Relaxed structures from a DFT study of interstitial H in amorphous In-Ga-Zn oxide (In:Ga:Zn = 5:1:3)

They can include metastable forms and reference structures, such as a clean host or a free molecule. Learned potentials proposed many of the starting structures, and made any amorphous part.

A periodic cell (Ga8In40O96Zn24), relaxed in r2SCAN:
168
Lattice="12.9704 0 0 0 12.9704 0 0 0 12.9704" pbc="T T T"
O 0.276 9.294 0.024
O 3.017 2.954 0.07
O 10.978 7.069 0.105
O 7.351 11.121 0.076
O 10.347 2.746 0.227
O 0.312 4.598 0.166
In 11.187 4.925 0.528
Zn 12.201 11.218 0.584
Zn 3.865 4.56 0.703
O 10.58 10.048 0.743
In 7.368 4.263 0.756
O 2.76 6.207 0.822
In 4.113 7.832 0.866
O 7.514 1.278 1.005
Zn 4.242 0.783 1.139
In 1.085 2.804 1.104
O 5.923 8.888 1.072
O 10.981 12.817 1.051
O 2.241 0.535 1.162
In 2.821 11.189 1.301
O 4.794 11.856 1.539
Zn 9.251 1.97 1.615
Zn 7.526 7.811 1.593
O 2.725 9.158 1.643
O 0.684 11.243 1.916
In 6.496 10.66 2.037
O 7.36 6.016 2.097
In 0.682 9.063 2.262
Ga 10.135 9.682 2.428
O 7.968 3.326 2.499
O 10.6 5.389 2.507
O 12.881 1.812 2.671
O 4.295 4.502 2.677
O 8.355 9.202 2.801
O 4.884 1.412 2.907
Zn 6.923 1.562 2.903
O 1.738 3.907 2.899
O 4.447 7.158 2.926
In 11.374 0.25 2.965
In 2.554 5.919 3.028
In 1.369 0.161 3.107
O 6.982 12.428 3.126
Zn 5.743 5.672 3.241
O 0.848 7.13 3.206
O 11.553 8.741 3.209
O 9.658 1.261 3.449
O 10.337 11.198 3.52
O 2.938 11.822 3.549
In 8.749 5.021 3.558
In 3.556 2.839 3.712
In 11.753 6.566 3.847
In 4.91 12.402 3.88
O 5.5 10.26 3.96
In 8.637 12.343 4.277
O 12.726 12.459 4.339
O 0.892 9.758 4.438
O 2.03 1.605 4.514
In 0.404 3.062 4.465
In 4.642 8.398 4.564
O 6.834 5.118 4.673
O 9.304 6.832 4.739
O 12.182 4.713 4.787
In 11.886 10.403 4.849
In 8.384 8.732 4.939
O 7.392 1.452 5.093
Zn 2.365 10.923 5.134
O 3.017 6.766 5.25
O 8.99 3.87 5.475
In 1.408 8.084 5.539
In 9.764 1.957 5.594
O 4.462 3.114 5.576
O 6.444 8.17 5.646
O 7.974 10.723 5.581
In 6.588 3.343 5.748
O 12.508 7.226 5.804
O 9.985 12.827 5.764
O 3.465 9.483 5.914
O 11.947 2.05 6.027
Zn 6.028 10.571 5.994
O 5.156 12.424 6.016
O 10.256 9.361 6.053
O 1.509 3.902 6.158
In 0.005 0.254 6.311
In 8.607 5.796 6.495
O 1.874 12.202 6.524
Zn 6.752 0.434 6.747
In 12.739 5.176 6.748
Ga 3.065 3.153 6.792
O 12.222 11.254 6.782
Zn 11.017 7.814 6.98
In 9.64 11.212 7.019
Zn 3.046 6.231 7.107
O 10.546 5.902 7.262
O 7.021 4.703 7.404
Zn 3.669 12.752 7.434
O 1.437 8.926 7.516
Zn 6.342 8.049 7.635
O 2.92 1.647 7.839
O 9.562 1.832 7.825
O 6.596 2.107 7.768
O 3.608 4.557 7.943
O 5.687 9.894 7.867
O 7.9 12.231 7.937
O 8.073 7.344 8.008
In 0.933 10.929 8.013
O 1.268 6.183 8.09
In 3.582 9.346 8.127
Zn 8.152 3.159 8.253
In 11.511 2.282 8.421
Zn 5.378 4.997 8.356
O 4.418 7.322 8.436
O 0.129 0.863 8.491
O 12.202 4.186 8.527
O 2.888 11.227 8.801
O 10.472 11.768 8.803
O 11.434 7.803 8.897
O 4.993 12.78 8.985
Ga 1.671 1.645 9.189
In 0.61 7.912 9.238
Zn 2.097 4.849 9.333
In 6.611 11.26 9.285
Zn 5.827 1.48 9.443
O 9.029 4.378 9.426
In 10.884 5.668 9.381
In 9.169 0.286 9.521
Zn 7.848 6.024 9.478
Zn 9.541 8.597 9.68
O 0.31 10.108 9.849
O 6.081 5.553 10.046
O 1.427 3.234 10.062
O 2.6 8.614 10.095
O 8.02 9.815 10.342
O 7.267 0.357 10.425
O 10.534 1.786 10.385
O 4.814 2.898 10.398
Ga 3.858 7.233 10.371
In 11.581 11.17 10.402
O 9.333 6.84 10.48
In 3.792 12.008 10.613
O 2.507 0.827 10.69
O 2.873 5.768 10.846
O 5.383 10.717 10.885
O 10.772 9.34 11.146
Ga 5.936 4.145 11.196
O 11.311 4.584 11.215
O 0.217 7.153 11.18
In 9.459 3.484 11.314
Zn 12.964 3.56 11.317
Zn 1.56 9.773 11.447
O 9.878 12.263 11.4
Ga 3.64 2.083 11.558
O 7.431 3.195 11.759
O 4.849 7.834 11.803
In 6.413 9.258 11.913
O 12.631 12.201 11.857
Ga 12.002 8.251 12.129
O 2.493 11.329 12.145
O 4.766 0.679 12.215
In 9.181 10.437 12.224
Zn 1.328 0.157 12.277
In 11.232 0.907 12.28
Zn 1.469 6.042 12.263
Ga 9.306 6.921 12.306
In 6.857 0.163 12.443
O 0.183 1.87 12.388
O 9.047 5.173 12.817
O 8.223 8.315 12.768
O 5.561 4.791 12.872
